Relaxed point defects in Zr7InAlRh (P4/mmm)

Each is one defect in a periodic cell, named by the atoms that it adds and removes. Nearby atoms may have rearranged, and its site needn't be the most stable one. Unless it was free, the lattice is the bulk crystal's, which may come from another functional.

One In vacancy (Al10In9Rh10Zr70), relaxed in r2SCAN:
99
Lattice="8.9026 -4.4513 0 13.354 4.4513 0 17.8053 -8.9026 21.0163" pbc="T T T"
Zr 4.451 -2.226 0.003
Zr 8.907 -2.222 0.005
Zr 13.35 -2.229 0.011
Zr 2.229 -0.004 0.005
Zr 6.681 -0.004 0.011
Zr 11.128 0 0.003
Zr 15.576 0.004 0.011
Zr 20.027 0.004 0.005
Zr 8.906 2.229 0.011
Zr 13.35 2.222 0.005
In 13.334 -4.461 2.247
Zr 15.58 -2.226 2.245
In 8.912 -0.02 2.247
In 13.344 0.02 2.247
In 17.825 0.01 2.247
Zr 6.684 -2.221 2.251
Zr 11.133 -2.233 2.251
Zr 20.026 -2.218 2.251
Zr 15.572 2.221 2.251
Zr 11.126 -4.456 4.494
Zr 15.58 -4.454 4.484
Zr 4.451 -2.226 4.493
Zr 8.907 -2.228 4.494
Zr 13.352 -2.226 4.484
Zr 17.808 -2.225 4.484
Zr 22.252 -2.223 4.494
Zr 11.128 0 4.493
Zr 15.579 0.002 4.484
Zr 20.033 0.004 4.494
Zr 15.577 -6.673 6.645
Al 8.903 -4.451 6.638
Zr 11.133 -2.223 6.645
Zr 15.58 -2.226 6.642
Zr 20.027 -2.228 6.645
Zr 24.485 -2.23 6.645
Al 13.351 -4.453 6.657
Al 17.807 -4.455 6.657
Al 22.255 -4.448 6.657
Al 17.809 0.002 6.657
Zr 13.354 -6.677 8.758
Zr 17.805 -6.68 8.756
Zr 11.125 -4.451 8.756
Zr 15.582 -4.451 8.756
Zr 20.031 -4.451 8.758
Zr 24.48 -4.451 8.756
Zr 13.354 -2.228 8.756
Zr 17.805 -2.223 8.756
Zr 22.257 -2.222 8.756
Zr 20.034 0 8.756
Rh 15.58 -6.677 10.504
Rh 20.031 -6.677 10.504
Rh 8.903 -4.451 10.509
Rh 13.353 -4.452 10.5
Rh 17.806 -4.452 10.5
Rh 22.256 -4.451 10.5
Rh 26.709 -4.451 10.5
Rh 15.58 -2.226 10.503
Rh 20.031 -2.226 10.504
Rh 24.482 -2.225 10.504
Zr 20.032 -8.903 12.251
Zr 13.354 -6.677 12.251
Zr 17.805 -6.676 12.251
Zr 22.257 -6.677 12.251
Zr 26.707 -6.677 12.251
Zr 15.58 -4.451 12.251
Zr 20.031 -4.451 12.251
Zr 24.482 -4.452 12.251
Zr 28.933 -4.451 12.251
Zr 22.257 -2.227 12.251
Al 17.805 -8.903 14.345
Al 22.256 -8.902 14.346
Al 17.805 -4.452 14.346
Al 22.257 -4.451 14.346
Al 26.708 -4.452 14.346
Zr 15.58 -6.679 14.364
Zr 20.029 -6.677 14.364
Zr 24.482 -6.677 14.365
Zr 28.936 -6.677 14.364
Zr 24.482 -2.224 14.364
Zr 22.257 -11.128 16.527
Zr 20.029 -8.901 16.527
Zr 24.483 -8.903 16.529
Zr 28.934 -8.903 16.527
Zr 17.804 -6.679 16.527
Zr 22.257 -6.678 16.529
Zr 26.708 -6.676 16.529
Zr 31.161 -6.675 16.527
Zr 24.481 -4.451 16.529
Zr 28.935 -4.453 16.527
Zr 24.483 -11.128 18.779
In 17.805 -8.903 18.802
In 22.255 -8.904 18.785
In 26.709 -8.904 18.785
In 31.158 -8.901 18.785
Zr 20.031 -6.678 18.779
Zr 24.482 -6.677 18.784
Zr 28.934 -6.676 18.779
Zr 33.384 -6.677 18.779
In 26.71 -4.45 18.785
